Relaxed structures: amorphous Ga15Si9Ge7Te69

A learned potential made each cell by melting and quenching, and set its density. DFT then relaxed only the atoms.

A cell of the glass (Ga12Ge6Si7Te55), relaxed in r2SCAN-D3:
80
Lattice="14.0977 0 0 0 14.0977 0 0 0 14.0977" pbc="T T T"
Te 12.284 0.922 0.141
Te 8.691 5.326 0.149
Te 2.321 3.704 0.345
Ga 0.087 13.365 0.816
Si 3.383 5.996 0.853
Te 9.394 9.692 1.04
Te 4.816 13.309 1.072
Ge 6.918 7.324 1.188
Te 5.612 10.695 1.209
Te 1.684 7.696 1.478
Te 8.531 13.672 1.48
Ga 11.102 13.596 2.032
Si 7.893 11.335 2.107
Te 12.773 11.616 2.155
Te 12.151 6.935 2.55
Te 5.074 5.81 2.657
Te 12.488 2.963 2.771
Ge 2.394 2.794 2.859
Te 1.19 0.436 3.065
Ga 10.33 8.55 3.209
Ga 3.738 13.74 3.375
Te 4.777 2.06 3.559
Te 8.031 7.303 3.767
Te 8.665 4.602 4.037
Te 3.918 9.646 4.031
Te 10.779 1.287 4.071
Ga 11.369 5.002 4.05
Te 1.204 4.693 4.279
Te 7.893 10.955 4.653
Te 13.724 9.364 5.21
Te 7.759 13.631 5.238
Te 10.882 10.055 5.254
Te 3.887 12.08 5.377
Te 2.599 7.922 5.783
Te 5.108 4.613 6.4
Ga 7.752 4.748 6.616
Te 11.917 5.154 6.64
Ge 1.129 3.761 6.769
Ge 5.032 7.223 6.82
Te 1.002 13.895 6.874
Te 12.899 2.629 7.091
Te 3.024 2.067 7.243
Te 8.361 7.243 7.406
Si 13.728 10.389 7.513
Te 12.634 12.664 7.506
Te 8.943 2.604 7.652
Ga 7.478 13.054 7.775
Te 5.916 11.032 8.301
Te 2.018 10.355 8.409
Te 1.211 5.585 8.684
Te 6.545 1.283 8.76
Te 12.217 8.766 8.762
Te 9.598 12.145 9.017
Ge 1.793 12.814 9.197
Te 4.727 7.745 9.378
Si 7.176 7.267 9.631
Ga 2.299 1.97 9.927
Ga 9.424 3.687 10.095
Te 11.21 5.523 10.133
Si 7.633 11.084 10.175
Te 3.918 13.988 10.222
Te 7.01 4.812 10.253
Te 2.957 4.411 10.497
Te 13.934 1.488 10.74
Si 13.18 9.275 11.039
Si 0.406 13.194 11.165
Ga 7.346 0.954 11.424
Te 1.334 8.256 11.429
Te 8.117 8.851 11.362
Te 12.483 11.714 11.51
Te 9.783 1.736 11.675
Te 6.99 12.52 12.13
Ge 11.096 5.741 12.729
Te 5.525 2.254 12.834
Ga 6.49 4.669 12.836
Te 4.727 6.674 12.938
Te 11.91 8.313 13.093
Te 1.922 12.786 13.148
Ga 0.208 7.078 13.501
Te 13.321 4.622 13.729

A cell of the glass (Ga12Ge5Si7Te55), relaxed in r2SCAN-D3:
79
Lattice="14.0515 0 0 0 14.0515 0 0 0 14.0515" pbc="T T T"
Si 13.055 2.277 0.018
Te 2.344 8.91 0.349
Te 12.452 7.354 0.362
Te 10.294 10.949 0.494
Te 0.155 12.266 0.531
Te 5.881 10.341 0.751
Te 0.696 3.941 0.888
Te 9.103 4.769 1.096
Te 6.479 7.679 1.313
Te 11.57 1.119 1.677
Ga 7.124 3.286 1.927
Ge 11.35 9.065 1.9
Te 8.059 11.553 1.993
Ge 13.318 5.719 2.216
Te 4.854 4.239 2.709
Te 1.132 0.582 2.932
Te 4.518 0.26 3.632
Te 8.517 1.779 3.587
Te 11.516 4.449 3.597
Te 2.697 10.308 3.684
Te 1.128 6.666 3.805
Te 9.826 8.455 3.832
Te 6.55 8.071 4.069
Te 12.702 11.294 4.29
Te 1.729 2.622 4.706
Ga 5.592 5.655 4.721
Si 13.812 13.529 4.787
Te 6.979 13.918 4.89
Ga 13.314 3.176 5.119
Ga 3.57 12.417 5.083
Ga 4.324 9.033 5.376
Te 11.94 0.964 5.466
Ga 0.838 10.558 5.534
Ga 11.371 7.566 5.735
Si 13.717 6.989 5.839
Te 7.492 4.418 6.127
Te 3.727 6.649 6.295
Te 10.516 5.065 6.584
Te 5.108 11.14 6.723
Te 1.413 12.95 6.664
Te 13.479 4.836 7.272
Te 0.864 8.672 7.341
Te 7.283 8.601 7.545
Te 10.727 9.427 7.543
Te 9.377 0.234 7.935
Ga 7.332 6.055 8.145
Te 2.681 3.196 8.774
Ge 13.063 10.33 8.914
Te 13.157 1.171 9.201
Te 4.602 13.677 9.286
Te 9.762 5.518 9.384
Ga 7.292 0.148 9.458
Te 6.828 2.75 9.674
Ge 10.411 8.074 9.764
Si 10.866 0.423 9.98
Si 6.602 8.52 9.968
Te 5.649 6.178 10.129
Ge 4.384 2.121 10.403
Te 1.506 11.524 10.517
Te 4.584 9.825 10.715
Te 12.701 8.455 10.831
Te 1.092 4.058 10.87
Ga 13.755 13.358 10.904
Te 11.404 12.211 11.036
Si 5.252 12.194 11.33
Te 1.738 6.653 11.351
Te 8.629 9.027 11.377
Te 7.712 12.648 11.52
Si 10.063 1.84 11.799
Ga 7.962 3.028 12.033
Te 11.796 3.579 12.374
Te 7.941 5.511 12.751
Te 4.044 2.907 12.867
Te 0.7 0.516 13.121
Ga 2.114 11.181 13.081
Te 3.766 6.845 13.294
Te 4.116 12.878 13.436
Te 9.643 0.376 13.847
Te 6.486 1.71 13.816

A cell of the glass (Ga12Ge6Si7Te55), relaxed in r2SCAN-D3:
80
Lattice="14.0977 0 0 0 14.0977 0 0 0 14.0977" pbc="T T T"
Ge 7.791 9.739 0.33
Te 6.727 12.143 0.611
Te 2.34 6.698 0.793
Si 0.719 1.223 0.85
Si 11.342 10.478 1.247
Te 13.809 10.272 1.365
Te 5.827 4.12 1.459
Te 9.626 4.794 1.524
Ga 3.226 4.352 1.636
Te 10.372 12.739 1.856
Te 6.009 1.414 2.007
Te 5.948 8.026 2.008
Ge 11.387 6.592 2.064
Te 12.832 2.123 2.194
Te 2.231 13.783 2.267
Te 3.279 8.625 2.527
Te 10.241 8.856 2.842
Ga 0.261 12.164 3.059
Te 13.147 6.246 3.921
Ge 14.017 3.758 3.964
Te 12.087 13.445 3.952
Te 2.494 3.732 4.072
Te 7.64 1.148 4.247
Te 7.196 11.422 4.231
Ga 6.571 8.878 4.45
Te 3.822 11.339 4.632
Te 6.122 4.851 5.107
Te 1.069 10.999 5.229
Te 10.702 3.001 5.453
Te 4.188 8.834 5.699
Ge 5.939 2.343 5.824
Te 8.501 7.773 5.776
Te 11.502 10.978 5.751
Te 3.802 0.845 5.986
Si 13.126 2.946 6.056
Ga 8.719 10.404 6.087
Te 0.138 0.719 6.341
Ge 2.234 3.51 7.322
Te 9.143 0.426 7.519
Te 9.766 4.643 7.501
Te 5.226 12.901 7.453
Te 13.752 4.804 7.667
Ga 5.864 5.185 7.689
Te 3.361 5.976 7.832
Te 0.128 8.685 7.885
Te 11.745 11.963 8.335
Te 5.994 2.633 8.459
Te 7.844 10.659 8.51
Si 7.434 13.13 8.717
Ga 8.622 2.694 8.795
Ga 0.383 0.608 9.019
Te 7.601 6.59 9.123
Si 13.943 10.887 9.063
Te 1.768 12.507 9.262
Te 3.771 9.315 9.68
Te 12.035 1.127 9.86
Te 2.18 2.387 9.882
Ga 0.22 4.081 10.219
Te 11.108 7.139 10.181
Ga 3.551 6.81 10.327
Ga 13.568 7.999 10.302
Te 7.846 13.438 11.189
Si 7.293 5.223 11.252
Te 8.524 3.073 11.424
Te 1.134 6.273 11.401
Te 13.619 10.346 11.514
Te 12.47 3.106 11.694
Te 4.866 5.065 11.838
Ga 4.816 10.335 11.817
Te 7.009 8.897 12.033
Si 5.828 12.472 12.358
Te 4.253 0.294 12.65
Ge 10.63 7.599 12.654
Te 10.295 10.261 13.009
Te 14.092 13.759 13.15
Te 8.311 6.474 13.568
Te 2.874 10.248 13.621
Ga 2.424 12.854 13.72
Te 1.976 3.045 13.829
Te 12.719 6.898 13.965

A cell of the glass (Ga12Ge6Si7Te55), relaxed in r2SCAN-D3:
80
Lattice="14.0977 0 0 0 14.0977 0 0 0 14.0977" pbc="T T T"
Te 2.844 13.364 0.222
Si 4.92 9.593 0.524
Te 8.798 12.044 0.816
Te 5.392 4.666 0.881
Ga 8.819 9.368 1.215
Te 13.614 1.646 1.527
Te 5.367 1.881 1.466
Si 11.852 13.876 1.483
Ga 4.103 11.579 1.645
Te 1.305 4.667 1.748
Te 9.804 1.227 1.774
Ga 1.712 7.269 1.833
Te 13.257 8.291 1.823
Ga 0.055 10.873 1.984
Te 6.515 8.508 2.125
Te 9.061 5.561 2.423
Te 6.124 12.919 2.677
Ga 11.643 2.551 3.081
Te 11.734 5.172 3.064
Te 12.446 12.302 3.356
Te 10.094 9.009 3.476
Te 2.297 10.795 3.508
Te 1.733 1.225 3.74
Si 1.954 3.782 4.004
Te 2.811 8.098 4.015
Ge 5.413 2.397 4.055
Te 4.229 4.618 4.709
Te 8.807 11.176 4.719
Te 7.823 2.349 4.893
Ga 8.378 4.926 4.89
Ga 5.587 12.818 5.246
Te 11.449 1.935 5.642
Te 3.996 0.861 5.66
Te 0.549 4.876 5.813
Te 10.715 4.549 6.205
Te 4.933 10.402 6.158
Te 6.92 6.651 6.268
Te 0.705 11.196 6.626
Te 10.911 8.191 6.839
Te 7.564 13.443 6.885
Ga 9.613 10.511 7.075
Te 0.611 0.873 7.374
Te 11.389 12.398 7.601
Si 0.894 3.335 7.84
Ga 2.962 10.998 7.895
Ge 8.651 7.443 8.014
Ga 6.205 11.599 8.179
Te 8.877 3.677 8.319
Te 2.705 6.964 8.273
Ga 13.248 10.779 8.71
Te 3.162 3.086 8.91
Te 13.126 4.465 9.141
Te 8.106 9.864 9.135
Te 4.211 12.782 9.376
Te 11.114 0.404 9.49
Te 12.425 8.454 9.518
Ga 13.802 0.45 9.766
Te 3.104 9.212 9.806
Te 9.369 5.794 9.942
Si 3.338 5.316 10.055
Ge 7.099 1.772 10.538
Te 0.445 12.144 10.471
Te 5.658 5.823 10.898
Te 8.007 13.25 11.071
Ge 13.915 4.13 11.586
Te 14.002 8.658 11.934
Te 4.806 1.827 12.021
Ge 10.216 0.357 12.098
Te 14.095 1.581 12.083
Te 2.066 5.264 12.219
Te 6.058 10.112 12.446
Te 8.394 3.206 12.473
Si 5.997 3.955 12.617
Te 12.078 5.15 13.192
Te 9.914 8.338 13.16
Ge 6.562 12.612 13.288
Si 12.331 7.671 13.511
Te 11.345 12.29 13.514
Te 0.897 11.524 13.68
Te 2.973 8.213 13.803

A cell of the glass (Ga12Ge5Si8Te56), relaxed in r2SCAN-D3:
81
Lattice="14.1611 0 0 0 14.1611 0 0 0 14.1611" pbc="T T T"
Te 9.428 5.762 0.044
Te 3.582 7.847 0.029
Si 5.318 3.731 0.115
Te 8.73 13.088 0.427
Te 13.79 6.272 0.614
Te 13.292 12.791 0.694
Te 6.449 1.588 0.78
Te 6.921 9.038 0.77
Si 12.485 0.939 1.242
Si 9.317 9.158 1.658
Te 5.889 5.473 1.878
Te 0.167 2.387 2.1
Te 9.84 6.867 2.542
Ga 3.191 8.33 2.69
Te 2.185 10.716 2.771
Te 12.366 4.06 3.046
Te 11 0.26 3.17
Ge 6.5 2.167 3.35
Te 1.846 6.233 3.482
Te 7.748 4.393 3.625
Te 9.418 10.78 3.571
Te 5.853 8.164 3.67
Te 5.57 12.573 4.018
Te 3.986 2.281 4.108
Te 13.658 9.821 4.511
Si 11.638 2.203 4.635
Ge 7.021 10.489 4.671
Si 3.306 11.63 4.827
Te 7.791 0.616 5.054
Te 1.747 13.504 5.403
Te 4.693 6.312 5.866
Te 13.771 2.255 6.02
Te 9.533 2.652 5.967
Ga 14.08 11.777 6.147
Ge 4.427 3.664 6.238
Te 1.218 6.562 6.169
Te 12.645 6.228 6.328
Te 11.725 8.866 6.272
Te 9.031 6.601 6.522
Te 3.694 9.752 6.487
Te 11.858 12.937 6.987
Te 7.855 10.39 7.178
Ga 6.718 5.742 7.436
Te 6.462 3.136 7.764
Si 13.321 0.599 7.888
Te 2.349 3.818 7.885
Te 7.828 12.989 7.993
Ge 2.994 10.872 8.741
Te 0.377 11.054 8.742
Te 3.662 13.399 8.769
Si 9.018 6.978 9.034
Ga 0.908 13.666 9.304
Te 11.797 1.975 9.4
Te 6.603 7.288 9.539
Te 3.456 2.492 10.025
Te 10.19 8.956 10.046
Ga 6.078 13.157 9.994
Te 13.878 3.988 10.212
Te 9.646 4.892 10.327
Te 12.669 7.799 10.297
Te 3.975 9.396 10.592
Te 1.675 6.296 10.823
Si 11.986 5.474 11.034
Te 7.135 1.118 11.081
Te 11.091 12.653 11.245
Te 7.256 11.106 11.258
Ga 12.43 0.751 11.662
Te 0.807 0.176 11.82
Ga 3.448 4.485 11.774
Ga 8.624 13.344 11.917
Te 6.031 4.858 12.141
Te 0.568 10.114 12.861
Ga 3.189 10.342 12.973
Ge 1.124 7.564 13.131
Ga 11.853 5.247 13.401
Te 11.283 2.229 13.542
Ga 11.009 11.931 13.805
Ga 6.682 11.454 13.858
Te 4.307 12.475 13.904
Te 10.992 9.384 13.989
Te 2.823 3.599 14.13

A cell of the glass (Ga12Ge6Si7Te55), relaxed in r2SCAN-D3:
80
Lattice="14.0977 0 0 0 14.0977 0 0 0 14.0977" pbc="T T T"
Te 0.899 4.662 0.187
Te 0.803 9.09 0.336
Te 7.259 5.923 0.938
Ga 4.246 1.041 1.023
Te 4.611 5.132 1.076
Te 10.953 9.901 1.314
Ga 3.613 11.154 1.279
Te 1.694 0.756 1.42
Ga 12.571 4.213 1.35
Te 10.929 6.195 1.378
Te 4.945 8.976 1.56
Ga 9.959 12.289 1.67
Te 5.517 12.957 1.835
Te 12.069 13.677 2.419
Te 5.025 2.909 2.63
Te 8.832 2.675 2.91
Te 1.779 11.916 2.928
Ga 9.645 5.27 3.499
Te 7.547 6.791 3.555
Ga 11.155 1.689 3.719
Te 2.924 7.449 3.747
Te 13.081 3.408 3.84
Te 8.454 11.903 3.798
Ge 1.579 9.696 4.325
Te 12.871 9.7 4.7
Ga 12.3 12.311 4.686
Ga 8.086 1.976 5.373
Te 2.582 3.123 5.448
Te 11.243 5.394 5.558
Si 10.068 12.606 5.558
Te 6.157 0.108 5.663
Te 0.061 13.706 5.794
Te 4.086 6.929 6.139
Te 10.413 1.025 6.217
Ga 4.758 2.258 6.515
Te 9.962 7.795 6.56
Te 2.656 10.317 6.621
Te 6.924 3.988 6.707
Te 6.181 8.756 6.682
Te 0.408 6.184 7.054
Si 0.7 11.792 7.231
Te 12.887 10.075 7.477
Si 1.494 3.94 7.603
Te 9.115 11.597 7.692
Ge 7.231 13.373 8.137
Te 13.516 2.601 8.385
Si 9.236 7.021 8.799
Te 4.388 1.64 9.003
Te 6.678 7.468 9.052
Ge 6.656 2.908 9.154
Si 1.532 6.741 9.247
Te 1.817 12.89 9.196
Te 10.286 4.804 9.335
Te 8.468 1.077 9.534
Te 2.937 4.659 9.593
Te 5.656 11.909 9.649
Si 0.193 0.623 9.752
Te 2.914 8.784 9.757
Te 12.099 13.671 10.503
Te 13.71 6.672 10.904
Si 9.952 7.965 10.852
Te 12.118 9.301 10.929
Te 6.49 4.598 11.174
Te 9.264 10.291 11.409
Te 1.454 1.578 11.725
Te 3.658 7.289 11.991
Ge 5.22 12.972 12.036
Te 10.235 5.714 12.114
Ge 13.529 3.546 12.204
Te 4.934 1.531 12.566
Te 7.547 2.661 12.849
Te 3.008 11.594 12.769
Ga 1.225 7.001 12.973
Te 12.857 12.742 13.03
Ga 1.282 13.59 13.3
Ga 12.672 9.999 13.513
Te 9.005 13.565 13.657
Te 11.728 2.361 13.803
Te 6.974 9.651 13.755
Ge 6.825 12.224 13.766
